Relaxed structures: Pm-3m TiRu(100) on P6/mmm YB2(10-11)

5 cells of TiRu(100) on 3 of YB2(10-11), with [02-1] along [1-10-1]; the film is strained by +2.1% and −0.9% in the plane and +0.0% along its normal. The learned potential PET-MAD placed the film on the substrate, for up to three pairs of terminations. DFT then relaxed up to 6 Å on each side of the interface, with the rest of the substrate held and the rest of the film rigid, and the same atoms of each slab alone.

The strained slab of Pm-3m TiRu(100) alone (20 Ru and 20 Ti atoms), relaxed in r2SCAN+rVV10:
40
Lattice="-4.9437 -4.8007 0 4.9437 -4.8007 0 0 0 24" pbc="T T F"
Ru -1.322 -7.757 6.812
Ru 2.633 -5.837 6.812
Ru -0.333 -4.877 6.812
Ru -3.299 -3.917 6.812
Ru 0.656 -1.996 6.812
Ti 0.656 -6.797 8.041
Ti -2.31 -5.837 8.041
Ti 4.611 -4.877 8.041
Ti 1.645 -3.916 8.041
Ti -1.322 -2.956 8.041
Ru -1.322 -7.757 9.7
Ru 2.633 -5.836 9.7
Ru -0.333 -4.876 9.7
Ru -3.299 -3.916 9.7
Ru 0.656 -1.996 9.7
Ti 0.656 -6.796 11.122
Ti -2.31 -5.836 11.122
Ti 4.611 -4.876 11.122
Ti 1.644 -3.916 11.122
Ti -1.322 -2.956 11.122
Ru -1.322 -7.757 12.703
Ru 2.633 -5.836 12.703
Ru -0.333 -4.876 12.703
Ru -3.299 -3.916 12.703
Ru 0.656 -1.996 12.703
Ti 0.656 -6.795 14.206
Ti -2.31 -5.835 14.206
Ti 4.611 -4.875 14.206
Ti 1.645 -3.915 14.206
Ti -1.322 -2.955 14.206
Ru -1.322 -7.76 15.796
Ru 2.633 -5.84 15.796
Ru -0.333 -4.88 15.796
Ru -3.299 -3.919 15.796
Ru 0.656 -1.999 15.796
Ti 0.66 -6.79 17.19
Ti -2.306 -5.83 17.19
Ti 4.615 -4.87 17.19
Ti 1.649 -3.91 17.19
Ti -1.317 -2.95 17.19

The interface (36 B, 20 Ru, 20 Ti and 18 Y atoms), relaxed in r2SCAN+rVV10:
94
Lattice="-4.9437 -4.8007 0 4.9437 -4.8007 0 0 0 38.4" pbc="T T F"
B 0.003 -6.433 7.099
Y -3.295 -3.763 7.059
Y 0.001 -3.763 7.059
Y 3.296 -3.763 7.059
B -1.645 -1.632 7.099
B 1.65 -1.632 7.099
B -1.647 -5.883 7.565
B 1.649 -5.883 7.565
B 0.001 -1.083 7.565
B 0 -9.447 9.106
B -1.648 -4.646 9.106
B 1.648 -4.646 9.106
Y 0 -6.807 9.544
Y -1.648 -2.006 9.544
Y 1.648 -2.006 9.544
B -3.297 -4.107 9.831
B -0.001 -4.107 9.831
B 3.295 -4.107 9.831
B -1.647 -7.781 11.412
B 1.649 -7.781 11.412
B 0.001 -2.981 11.412
Y -1.648 -5.091 11.784
Y 1.648 -5.091 11.784
Y 0 -0.29 11.784
B 0 -7.208 12.167
B -1.648 -2.408 12.167
B 1.648 -2.408 12.167
B -3.296 -6.077 13.697
B 0 -6.077 13.697
B 3.296 -6.077 13.697
Y -3.296 -3.394 14.079
Y 0 -3.394 14.079
Y 3.296 -3.394 14.079
B -1.654 -5.52 14.461
B 1.65 -5.523 14.466
B -0.002 -0.727 14.465
B 0 -9.189 15.976
B -1.651 -4.397 15.976
B 1.639 -4.392 16.001
Y -0.01 -6.501 16.361
Y -1.632 -1.7 16.397
Y 1.637 -1.711 16.39
B -0.002 -3.852 16.739
B -3.294 -3.836 16.718
B 3.289 -3.829 16.754
B 1.631 -7.526 18.223
B -1.635 -7.537 18.311
B 0.014 -2.713 18.387
Y 4.912 -4.776 18.647
Y 1.591 -4.784 18.688
Y -1.719 -4.749 18.669
B 0.079 -7.04 18.87
B 1.683 -2.153 19.047
B -1.657 -2.17 19.075
Ti 1.68 -7.597 20.648
Ti -1.194 -6.986 20.663
Ti -0.197 -3.424 20.79
Ti -3.738 -5.754 21.096
Ti 3.053 -5.074 21.126
Ru 0.966 -5.759 22.348
Ru -1.933 -4.77 22.328
Ru -0.021 -8.675 22.377
Ru 1.965 -2.949 22.422
Ru -0.941 -1.935 22.529
Ti 1.955 -7.686 23.913
Ti -0.977 -6.721 23.876
Ti 0.007 -3.866 23.944
Ti -3.924 -5.755 24.026
Ti 2.955 -4.811 24.023
Ru 0 -8.637 25.439
Ru 0.975 -5.769 25.434
Ru -1.969 -4.801 25.429
Ru 1.983 -2.884 25.443
Ru -0.999 -1.927 25.468
Ti -0.989 -6.722 27.018
Ti 2.965 -4.801 27.018
Ti -0.001 -3.841 27.018
Ti -2.967 -2.881 27.018
Ti 0.988 -0.961 27.018
Ru 0.002 -8.642 28.475
Ru 0.99 -5.762 28.475
Ru -1.976 -4.801 28.475
Ru 1.979 -2.881 28.475
Ru -0.987 -1.921 28.475
Ti -0.988 -6.724 30.124
Ti 2.967 -4.804 30.124
Ti 0.001 -3.843 30.124
Ti -2.965 -2.883 30.124
Ti 0.99 -0.963 30.124
Ru 0.003 -8.643 31.345
Ru 0.991 -5.763 31.345
Ru -1.975 -4.803 31.345
Ru 1.98 -2.883 31.345
Ru -0.986 -1.922 31.345

The strained slab of Pm-3m TiRu(100) alone (20 Ru and 20 Ti atoms), relaxed in r2SCAN+rVV10:
40
Lattice="-4.9437 -4.8007 0 4.9437 -4.8007 0 0 0 24" pbc="T T F"
Ti 1.943 -7.71 6.821
Ti -1.023 -6.75 6.821
Ti 2.932 -4.83 6.821
Ti -0.034 -3.869 6.821
Ti 0.954 -0.989 6.821
Ru -0.034 -8.671 8.184
Ru 0.955 -5.791 8.184
Ru -2.011 -4.831 8.184
Ru 1.943 -2.911 8.184
Ru -1.023 -1.95 8.184
Ti 1.943 -7.712 9.822
Ti -1.023 -6.751 9.822
Ti 2.932 -4.831 9.822
Ti -0.034 -3.871 9.822
Ti 0.955 -0.99 9.822
Ru -0.034 -8.671 11.268
Ru 0.954 -5.791 11.268
Ru -2.012 -4.831 11.268
Ru 1.943 -2.911 11.268
Ru -1.023 -1.95 11.268
Ti 1.942 -7.711 12.861
Ti -1.025 -6.751 12.861
Ti 2.93 -4.831 12.861
Ti -0.036 -3.871 12.861
Ti 0.953 -0.99 12.861
Ru -0.033 -8.671 14.318
Ru 0.955 -5.791 14.318
Ru -2.011 -4.831 14.318
Ru 1.944 -2.91 14.318
Ru -1.022 -1.95 14.318
Ti -1.023 -6.753 15.967
Ti 2.932 -4.833 15.967
Ti -0.034 -3.873 15.967
Ti -3 -2.913 15.967
Ti 0.955 -0.992 15.967
Ru -0.032 -8.672 17.188
Ru 0.956 -5.792 17.188
Ru -2.01 -4.832 17.188
Ru 1.945 -2.912 17.188
Ru -1.021 -1.952 17.188
